Relaxed structures: I4/mmm In(110) on Fm-3m LaMg3(100)

5 cells of In(110) on 2 of LaMg3(100), with [1-13] along [001]; the film is strained by +1.0% and +0.1% in the plane and −0.8% along its normal. The learned potential PET-MAD placed the film on the substrate, for up to three pairs of terminations. DFT then relaxed up to 6 Å on each side of the interface, with the rest of the substrate held and the rest of the film rigid, and the same atoms of each slab alone.

The interface (In25La8Mg24), relaxed in r2SCAN+rVV10:
57
Lattice="5.2818 5.2818 0 -5.2818 5.2818 0 0 0 38.4" pbc="T T F"
Mg -0.004 2.636 6.9
Mg -2.638 5.278 6.899
Mg 2.643 5.278 6.899
Mg -0.004 7.918 6.9
Mg 0 5.276 8.841
Mg 0 10.558 8.841
La -2.641 2.641 8.869
La 2.641 2.641 8.869
Mg 0.003 2.641 10.71
Mg -2.636 5.283 10.709
Mg 2.646 5.283 10.709
Mg 0.003 7.922 10.71
La 0 0 12.527
Mg -2.641 2.641 12.527
Mg 2.641 2.641 12.527
La 0 5.282 12.527
Mg 0 2.641 14.394
Mg -2.641 5.282 14.394
Mg 2.641 5.282 14.394
Mg 0 7.923 14.394
Mg 0.025 5.273 16.126
La -2.622 2.642 16.202
Mg 0.007 0.009 16.296
La 2.627 2.671 16.273
Mg -0.013 7.715 18.043
Mg -2.377 5.319 18.07
Mg 2.396 5.298 18.246
Mg 0.017 2.94 18.269
Mg -2.614 2.645 19.561
Mg 2.6 2.763 19.873
La -5.085 5.113 19.923
La -0.301 5.714 20.706
In -0.263 2.594 21.508
In 2.775 5.673 21.679
In -3.217 3.436 22.192
In -3.17 6.473 22.516
In -0.967 8.552 22.55
In -0.572 4.107 24.174
In 1.141 6.618 24.42
In 4.287 6.13 24.492
In 2.47 2.928 25.027
In -3.628 4.636 24.983
In 0.404 1.764 27.288
In -2.765 2.821 27.288
In 1.461 4.933 27.288
In -1.708 5.99 27.288
In -0.652 9.159 27.288
In 2.518 2.815 29.603
In -0.651 3.872 29.603
In -3.82 4.928 29.603
In 3.574 5.984 29.603
In 0.405 7.041 29.603
In 0.405 1.763 31.919
In -2.764 2.819 31.919
In 1.462 4.932 31.919
In -1.707 5.988 31.919
In -0.651 9.158 31.919

The strained slab of I4/mmm In(110) alone (In25), relaxed in r2SCAN+rVV10:
25
Lattice="5.2818 5.2818 0 -5.2818 5.2818 0 0 0 22.4" pbc="T T F"
In 0.674 2.043 6.419
In -2.483 3.108 6.421
In 1.739 5.222 6.422
In -1.429 6.273 6.406
In -0.382 9.439 6.418
In 2.791 3.105 8.818
In -0.375 4.171 8.823
In -3.544 5.225 8.818
In 3.848 6.279 8.828
In 0.68 7.339 8.822
In 0.676 2.071 11.209
In -2.493 3.127 11.209
In 1.732 5.24 11.209
In -1.437 6.296 11.209
In -0.381 9.466 11.209
In 2.789 3.122 13.524
In -0.38 4.178 13.524
In -3.549 5.235 13.524
In 3.846 6.291 13.524
In 0.677 7.347 13.524
In 0.677 2.07 15.84
In -2.492 3.126 15.84
In 1.733 5.239 15.84
In -1.436 6.295 15.84
In -0.379 9.464 15.84

The interface (In25La8Mg24), relaxed in r2SCAN+rVV10:
57
Lattice="5.2818 5.2818 0 -5.2818 5.2818 0 0 0 38.4" pbc="T T F"
La -5.276 5.279 7.01
La 0.006 5.279 7.01
Mg 2.638 2.638 7.281
Mg 2.637 7.92 7.281
Mg -0.003 2.638 8.937
Mg -2.63 5.282 8.938
Mg 2.652 5.282 8.938
Mg -0.003 7.92 8.937
La 2.636 2.643 10.81
Mg -5.278 5.279 10.76
Mg 0.004 5.279 10.76
La 2.636 7.924 10.81
Mg 0 2.641 12.616
Mg -2.641 5.282 12.616
Mg 2.641 5.282 12.616
Mg 0 7.923 12.616
La 0 0 14.484
Mg -2.641 2.641 14.484
Mg 2.641 2.641 14.484
La 0 5.282 14.484
Mg 2.648 5.29 16.189
Mg 0.035 2.621 16.341
Mg 0.044 7.944 16.376
Mg -2.678 5.278 16.455
Mg -0.106 5.28 17.95
Mg -5.227 5.285 18.074
La 2.662 2.946 18.342
La 2.699 7.622 18.35
Mg -2.707 5.276 20.044
Mg 0.071 7.944 20.256
Mg 0.08 2.628 20.379
In 1.288 5.284 20.407
Mg 4.103 5.279 20.834
In -2.598 2.64 21.731
In -2.515 7.915 21.746
In -0.705 5.288 22.586
In -4.207 5.347 22.677
In -1.175 1.617 24.251
In -1.117 9.083 24.271
In 1.13 3.498 24.359
In 1.058 7.035 24.382
In -2.448 5.201 24.999
In 1.726 1.984 27.065
In -1.443 3.04 27.065
In 2.783 5.153 27.065
In -0.387 6.209 27.065
In 0.67 9.378 27.065
In -0.385 0.922 29.38
In 0.671 4.091 29.38
In -2.498 5.147 29.38
In 1.727 7.26 29.38
In -1.442 8.316 29.38
In 1.727 1.982 31.696
In -1.442 3.039 31.696
In 2.784 5.152 31.696
In -0.385 6.208 31.696
In 0.671 9.377 31.696
